Relaxed point defects in Na2ZrTeO6 (R3)

Each is one defect in a periodic cell, named by the atoms that it adds and removes. Nearby atoms may have rearranged, and its site needn't be the most stable one. Unless it was free, the lattice is the bulk crystal's, which may come from another functional.

One O vacancy (Na16O47Te8Zr8), relaxed in r2SCAN:
79
Lattice="5.4234 9.3937 0 0 -18.7874 0 0 6.2625 -10.3512" pbc="T T T"
Na 2.658 -4.784 -9.964
Na 0.025 -9.376 -9.928
Na 2.763 4.714 -9.93
Na 5.355 9.39 -9.892
O 1.064 -11.146 -8.907
O 3.463 -2.871 -8.938
O 0.882 -7.559 -8.776
O 3.891 -6.344 -8.767
O 0.701 -4.879 -8.812
O 1.163 -1.595 -8.798
O 3.421 -0.179 -8.822
O 0.857 1.831 -8.786
O 3.901 3.022 -8.829
O 0.738 4.506 -8.847
O 3.637 6.536 -8.846
O 3.327 9.148 -8.716
Zr 5.291 -3.125 -8.221
Zr 2.733 1.574 -7.971
Zr 5.419 6.294 -7.978
Zr 2.719 -7.85 -7.865
Te 0.019 -6.243 -7.611
Te 2.713 -1.549 -7.626
Te 0.029 3.159 -7.604
Te 2.709 7.772 -7.466
O 4.398 -1.861 -6.725
O 1.611 -6.497 -6.581
O 4.964 -4.634 -6.642
O 1.761 -2.842 -6.627
O 2.202 -0.028 -6.587
O 4.38 1.905 -6.6
O 1.649 2.877 -6.614
O 4.846 4.678 -6.617
O 4.47 7.561 -6.582
O 4.419 11.333 -6.551
O 2.206 -9.324 -6.477
Na 2.751 -4.709 -5.651
Na 5.422 0.044 -5.651
Na 0.017 0.025 -5.627
Na 2.82 4.526 -5.557
Na 0.028 -3.13 -4.784
Na 2.706 1.523 -4.753
Na 2.699 -7.825 -4.718
Na 5.311 -3.164 -4.747
O 1.154 -14.199 -3.651
O 0.85 -10.711 -3.666
O 3.87 -0.131 -3.654
O 3.378 6.063 -3.666
O 3.873 -9.497 -3.63
O 0.669 -8.025 -3.64
O 3.559 -5.986 -3.641
O 1.146 -4.813 -3.628
O 3.36 -3.323 -3.644
O 0.842 -1.298 -3.632
O 0.686 1.374 -3.63
O 3.548 3.381 -3.625
Zr 2.707 -10.969 -2.799
Zr 5.41 -6.277 -2.782
Zr 2.69 -1.579 -2.774
Zr 5.408 3.109 -2.77
Te 5.409 -0.026 -2.452
Te 2.691 -4.71 -2.434
Te 2.694 4.685 -2.438
Te 5.413 9.383 -2.431
O 1.598 -9.69 -1.455
O 2.13 -12.566 -1.445
O 4.83 -7.873 -1.437
O 1.653 -5.969 -1.426
O 4.307 -4.977 -1.437
O 2.13 -3.18 -1.427
O 4.38 -1.291 -1.449
O 1.6 -0.283 -1.426
O 4.836 1.501 -1.437
O 1.651 3.434 -1.431
O 4.302 4.415 -1.428
O 4.373 8.118 -1.428
Na 2.673 -7.833 -0.469
Na 0.005 -3.151 -0.441
Na 5.413 -3.149 -0.443
Na 2.688 1.541 -0.367
